Relaxed surfaces of Ba2PBrO4 (Pbcm)

Miller indices refer to the conventional cell with roughly a = 6.7 Å, b = 7.7 Å, c = 11.9 Å. A slab's termination, or an adsorbate's site, needn't be the most stable one. Unless it was free, the lattice is the bulk crystal's, which may come from another functional.

A (010) slab (16 Ba, 8 Br, 32 O and 8 P atoms), relaxed in r2SCAN+rVV10 with the first 32 atoms held:
64
Lattice="6.6956 0 0 0 11.7478 0 0 0 32.0967" pbc="T T F"
Ba 5.971 2.937 12.505
Br 3.922 8.811 12.64
O 4.969 0.334 12.917
O 4.969 5.54 12.917
O 0.101 7.096 13.878
O 0.101 10.525 13.878
Ba 2.535 0 14.122
P 5.872 0 14.122
Ba 2.535 5.874 14.122
P 5.872 5.874 14.122
O 0.101 1.222 14.367
O 0.101 4.651 14.367
O 4.969 6.208 15.327
O 4.969 11.414 15.327
Br 3.922 2.937 15.604
Ba 5.971 8.811 15.739
Ba 0.724 2.937 16.358
Br 2.774 8.811 16.492
O 1.727 0.334 16.77
O 1.727 5.54 16.77
O 6.595 7.096 17.73
O 6.595 10.525 17.73
P 0.824 0 17.974
Ba 4.16 0 17.974
P 0.824 5.874 17.974
Ba 4.16 5.874 17.974
O 6.595 1.222 18.219
O 6.595 4.651 18.219
O 1.727 6.208 19.179
O 1.727 11.414 19.179
Br 2.774 2.937 19.456
Ba 0.724 8.811 19.591
Br 4.529 2.937 8.394
Ba 1.182 2.937 8.801
O 1.879 0.391 9.145
O 1.879 5.483 9.145
O 6.632 6.986 9.992
O 6.632 10.636 9.992
P 0.927 0.026 10.302
P 0.927 5.848 10.302
Ba 4.27 0.065 10.354
Ba 4.27 5.809 10.354
O 0.069 1.294 10.592
O 0.069 4.58 10.592
O 1.813 6.283 11.499
O 1.813 11.338 11.499
Ba 0.605 8.811 11.806
Br 2.766 2.937 11.905
Br 3.93 8.811 20.192
Ba 6.09 2.937 20.291
O 4.882 0.409 20.597
O 4.882 5.464 20.597
O 6.627 7.168 21.505
O 6.627 10.454 21.505
Ba 2.426 5.939 21.742
Ba 2.426 11.683 21.742
P 5.769 5.9 21.795
P 5.769 11.722 21.795
O 0.063 1.112 22.105
O 0.063 4.762 22.105
O 4.817 6.265 22.952
O 4.817 11.357 22.952
Ba 5.513 8.811 23.296
Br 2.167 8.811 23.703

A (100) slab (16 Ba, 8 Br, 32 O and 8 P atoms), relaxed in r2SCAN+rVV10:
64
Lattice="7.7043 0 0 0 11.7478 0 0 0 30.3393" pbc="T T F"
Br 1.887 2.937 8.39
Br 1.965 8.811 8.39
Ba 1.926 0 9.433
Ba 1.926 5.874 9.433
O 7.018 0.353 10.015
O 7.018 5.521 10.015
O 4.538 6.226 10.015
O 4.538 11.395 10.015
P 5.778 0 10.847
P 5.778 5.874 10.847
Ba 7.407 2.937 11.016
Ba 4.149 8.811 11.016
O 1.674 1.221 11.811
O 5.486 1.227 11.785
O 5.486 4.647 11.785
O 1.674 4.653 11.811
O 2.178 7.095 11.811
O 6.071 7.101 11.785
O 2.178 10.527 11.811
O 6.071 10.521 11.785
Ba 3.557 2.937 12.614
Ba 0.295 8.811 12.614
P 1.926 0 12.738
P 1.926 5.874 12.738
O 3.126 0.353 13.638
O 3.126 5.52 13.638
O 0.726 6.227 13.638
O 0.726 11.394 13.638
Ba 5.778 0 14.242
Ba 5.778 5.874 14.242
Br 7.673 2.937 14.447
Br 3.883 8.811 14.447
Br 3.821 2.937 15.893
Br 0.031 8.811 15.893
Ba 1.926 0 16.098
Ba 1.926 5.874 16.098
O 6.978 0.353 16.701
O 6.978 5.52 16.701
O 4.578 6.227 16.701
O 4.578 11.394 16.701
P 5.778 0 17.601
P 5.778 5.874 17.601
Ba 7.409 2.937 17.726
Ba 4.147 8.811 17.726
O 5.526 1.221 18.528
O 5.526 4.653 18.528
O 6.03 7.095 18.528
O 6.03 10.527 18.528
O 1.634 1.227 18.554
O 1.634 4.647 18.554
O 2.219 7.101 18.554
O 2.219 10.521 18.554
Ba 3.555 2.937 19.323
Ba 0.297 8.811 19.323
P 1.926 0 19.493
P 1.926 5.874 19.493
O 3.166 0.353 20.324
O 3.166 5.521 20.324
O 0.686 6.226 20.324
O 0.686 11.395 20.324
Ba 5.778 0 20.906
Ba 5.778 5.874 20.906
Br 5.739 2.937 21.949
Br 5.818 8.811 21.949

A (011) slab (16 Ba, 8 Br, 32 O and 8 P atoms), relaxed in r2SCAN+rVV10 with the first 30 atoms held:
64
Lattice="6.6956 0 0 0 14.0488 0 0 0 27.8455" pbc="T T F"
O 6.595 1.258 11.437
O 1.727 13.478 11.488
O 0.101 8.55 11.846
Br 3.922 10.663 11.941
Ba 0.724 3.712 12.053
P 0.824 0.369 12.312
Ba 4.16 0.369 12.312
Ba 2.535 7.394 12.312
P 5.872 7.394 12.312
Ba 0.724 11.076 12.571
Br 3.922 4.125 12.683
O 0.101 6.237 12.778
O 1.727 1.31 13.136
O 6.595 13.53 13.187
O 4.969 7.775 13.503
O 1.727 9.125 14.342
O 4.969 1.542 14.709
O 0.101 3.37 14.658
O 6.595 10.663 15.067
Br 2.774 12.775 15.162
Ba 5.971 5.825 15.275
Ba 2.535 2.482 15.533
P 5.872 2.482 15.533
P 0.824 9.506 15.533
Ba 4.16 9.506 15.533
Ba 5.971 13.188 15.792
Br 2.774 6.238 15.905
O 6.595 8.35 15.999
O 0.101 1.594 16.408
O 4.969 3.422 16.358
O 1.773 4.699 7.994
O 0.487 12.928 8.203
O 5.238 11.207 8.267
O 6.476 6.221 8.587
Ba 6.576 1.33 8.86
Br 2.749 8.601 8.893
P 0.769 5.133 9.043
P 6.19 12.107 9.067
Ba 6.083 8.74 9.243
Ba 2.851 12.051 9.161
Br 3.262 1.758 9.318
Ba 4.057 5.165 9.256
O 6.557 3.913 9.508
O 5.33 13.117 9.879
O 0.366 11.176 9.962
O 1.583 5.572 10.315
O 4.966 7.003 11.123
O 1.729 9.897 16.723
O 5.113 11.328 17.531
O 6.329 5.724 17.883
O 1.365 3.783 17.967
O 0.139 12.987 18.337
Br 3.434 1.094 18.528
Ba 0.612 8.16 18.602
Ba 2.639 11.735 18.589
Ba 3.844 4.849 18.685
P 0.506 4.793 18.778
P 5.927 11.767 18.803
Ba 0.119 1.521 18.985
Br 3.946 8.299 18.953
O 0.22 10.679 19.259
O 6.208 3.972 19.642
O 1.457 5.693 19.579
O 4.922 12.202 19.851

A (021) slab (24 Ba, 12 Br, 48 O and 12 P atoms), relaxed in r2SCAN+rVV10 with the first 44 atoms held:
96
Lattice="6.6956 0 0 0 24.7266 0 0 0 29.2794" pbc="T T F"
Br 3.922 12.111 12.316
Br 2.774 24.475 12.316
O 6.595 4.238 12.661
O 0.101 16.602 12.661
P 0.824 3.001 12.809
Ba 4.16 3.001 12.809
Ba 2.535 15.364 12.809
P 5.872 15.364 12.809
O 6.595 1.763 12.958
O 0.101 14.126 12.958
Br 2.774 6.253 13.303
Br 3.922 18.616 13.303
O 4.969 9.089 13.599
O 1.727 21.453 13.599
Ba 5.971 6.488 14.019
O 0.101 10.868 14.026
Ba 0.724 18.851 14.019
O 6.595 23.231 14.026
O 1.727 3.058 14.059
O 4.969 15.422 14.059
Ba 2.535 9.782 14.64
P 5.872 9.782 14.64
P 0.824 22.146 14.64
Ba 4.16 22.146 14.64
O 4.969 4.143 15.221
O 1.727 16.506 15.221
Ba 0.724 0.714 15.261
O 0.101 8.697 15.253
Ba 5.971 13.077 15.261
O 6.595 21.06 15.253
O 4.969 10.476 15.68
O 1.727 22.839 15.68
Br 3.922 0.948 15.977
Br 2.774 13.312 15.977
O 0.101 5.439 16.321
O 6.595 17.802 16.321
Ba 2.535 4.201 16.47
P 5.872 4.201 16.47
P 0.824 16.564 16.47
Ba 4.16 16.564 16.47
O 0.101 2.963 16.618
O 6.595 15.326 16.618
Br 3.922 7.453 16.963
Br 2.774 19.817 16.963
O 1.864 14.064 8.027
O 6.633 15.473 8.991
P 0.847 14.227 9.143
Ba 4.164 14.216 9.218
O 6.552 13.024 9.284
Br 2.681 17.606 9.875
O 5.105 20.257 9.915
Br 4.459 5.053 10.024
O 1.848 7.83 10.052
Ba 6.008 17.578 10.269
O 6.619 9.537 10.395
O 0.329 21.947 10.366
Ba 1.1 5.33 10.45
O 1.689 14.257 10.483
P 6.027 20.903 10.945
P 0.899 8.544 11.04
Ba 2.695 20.738 11.02
Ba 4.242 8.589 11.058
Ba 0.599 11.926 11.471
O 1.721 2.958 11.563
O 4.963 15.317 11.561
O 0.194 19.79 11.594
Ba 6.298 24.04 11.619
O 0.019 7.417 11.683
O 5.13 21.677 11.97
O 1.789 9.294 12.063
O 4.906 22.634 17.217
O 1.565 10.251 17.31
O 6.676 24.511 17.596
O 4.974 4.244 17.716
Ba 0.397 7.888 17.66
O 6.501 12.138 17.686
O 1.733 16.611 17.718
Ba 6.097 20.002 17.808
Ba 2.454 23.339 18.222
P 5.796 23.384 18.239
P 0.669 11.025 18.335
Ba 4.001 11.19 18.259
Ba 5.595 1.872 18.829
O 5.007 17.671 18.797
O 6.366 9.982 18.914
O 0.076 22.391 18.884
Ba 0.688 14.351 19.01
O 4.847 24.098 19.227
Br 2.236 2.148 19.255
O 1.591 11.671 19.364
Br 4.014 14.322 19.405
O 0.144 18.904 19.995
Ba 2.531 17.712 20.061
P 5.849 17.701 20.136
O 0.063 16.455 20.288
O 4.832 17.864 21.252

A (001) slab (8 Ba, 4 Br, 16 O and 4 P atoms), relaxed in r2SCAN+rVV10:
32
Lattice="6.6956 0 0 0 7.7043 0 0 0 27.5478" pbc="T T F"
Br 3.628 3.737 7.797
Ba 0.288 3.727 8.241
O 6.6 1.684 9.623
O 0.129 5.762 9.615
O 1.653 3.173 10.539
O 4.831 7.014 10.607
P 0.817 1.903 10.848
Ba 4.189 1.887 10.794
P 5.848 5.889 10.807
O 5.057 4.562 11.013
Ba 2.518 5.736 10.962
O 1.778 0.733 11.134
O 6.592 2.093 12.088
O 0.036 6.095 12.08
Br 2.792 3.463 13.693
Ba 5.977 4.156 13.71
Ba 0.719 0.304 13.838
Br 3.904 7.315 13.855
O 6.66 2.243 15.468
O 0.104 5.945 15.46
O 4.918 4.585 16.414
O 1.639 0.71 16.535
Ba 4.178 1.883 16.586
P 0.848 2.037 16.741
P 5.878 5.755 16.699
Ba 2.507 5.739 16.754
O 1.865 3.162 16.941
O 5.043 7.025 17.008
O 6.567 1.91 17.933
O 0.096 5.536 17.925
Ba 6.408 7.579 19.307
Br 3.067 7.589 19.751

A (010) slab (24 Ba, 12 Br, 48 O and 12 P atoms), relaxed in r2SCAN+rVV10 with the first 40 atoms held:
96
Lattice="6.6956 0 0 0 11.7478 0 0 0 39.801" pbc="T T F"
O 4.969 6.208 15.327
O 4.969 11.414 15.327
Br 3.922 2.937 15.604
Ba 5.971 8.811 15.739
Ba 0.724 2.937 16.358
Br 2.774 8.811 16.492
O 1.727 0.334 16.77
O 1.727 5.54 16.77
O 6.595 7.096 17.73
O 6.595 10.525 17.73
P 0.824 0 17.974
Ba 4.16 0 17.974
P 0.824 5.874 17.974
Ba 4.16 5.874 17.974
O 6.595 1.222 18.219
O 6.595 4.651 18.219
O 1.727 6.208 19.179
O 1.727 11.414 19.179
Br 2.774 2.937 19.456
Ba 0.724 8.811 19.591
Ba 5.971 2.937 20.21
Br 3.922 8.811 20.344
O 4.969 0.334 20.622
O 4.969 5.54 20.622
O 0.101 7.096 21.582
O 0.101 10.525 21.582
Ba 2.535 0 21.827
P 5.872 0 21.827
Ba 2.535 5.874 21.827
P 5.872 5.874 21.827
O 0.101 1.222 22.071
O 0.101 4.651 22.071
O 4.969 6.208 23.031
O 4.969 11.414 23.031
Br 3.922 2.937 23.309
Ba 5.971 8.811 23.443
Ba 0.724 2.937 24.062
Br 2.774 8.811 24.197
O 1.727 0.334 24.474
O 1.727 5.54 24.474
Br 4.495 2.937 8.349
Ba 1.147 2.937 8.765
O 1.856 0.404 9.139
O 1.856 5.469 9.139
O 6.603 6.965 9.973
O 6.603 10.657 9.973
P 0.897 0.045 10.292
Ba 4.241 0.085 10.347
P 0.897 5.829 10.292
Ba 4.241 5.789 10.347
O 0.04 1.315 10.574
O 0.04 4.559 10.574
O 1.772 6.26 11.498
O 1.772 11.362 11.498
Ba 0.558 8.811 11.752
Br 2.776 2.937 11.902
Br 3.873 8.811 12.405
Ba 5.999 2.937 12.521
O 4.968 0.333 12.917
O 4.968 5.54 12.917
O 0.078 7.122 13.86
O 0.078 10.5 13.86
Ba 2.524 5.913 14.116
P 5.873 5.885 14.121
Ba 2.524 11.708 14.116
P 5.873 11.737 14.121
O 0.114 1.199 14.369
O 0.114 4.675 14.369
O 6.582 7.073 25.432
O 6.582 10.549 25.432
P 0.822 0.011 25.68
Ba 4.171 0.039 25.685
Ba 4.171 5.835 25.685
P 0.822 5.863 25.68
O 6.618 1.248 25.941
O 6.618 4.626 25.941
O 1.728 6.207 26.884
O 1.728 11.414 26.884
Ba 0.696 8.811 27.28
Br 2.823 2.937 27.396
Br 3.919 8.811 27.899
Ba 6.138 2.937 28.049
O 4.924 0.386 28.303
O 4.924 5.488 28.303
O 6.656 7.189 29.227
O 6.656 10.433 29.227
P 5.798 5.919 29.509
Ba 2.454 5.959 29.454
Ba 2.454 11.663 29.454
P 5.798 11.703 29.509
O 0.092 1.091 29.828
O 0.092 4.783 29.828
O 4.84 6.278 30.662
O 4.84 11.343 30.662
Ba 5.548 8.811 31.036
Br 2.201 8.811 31.452
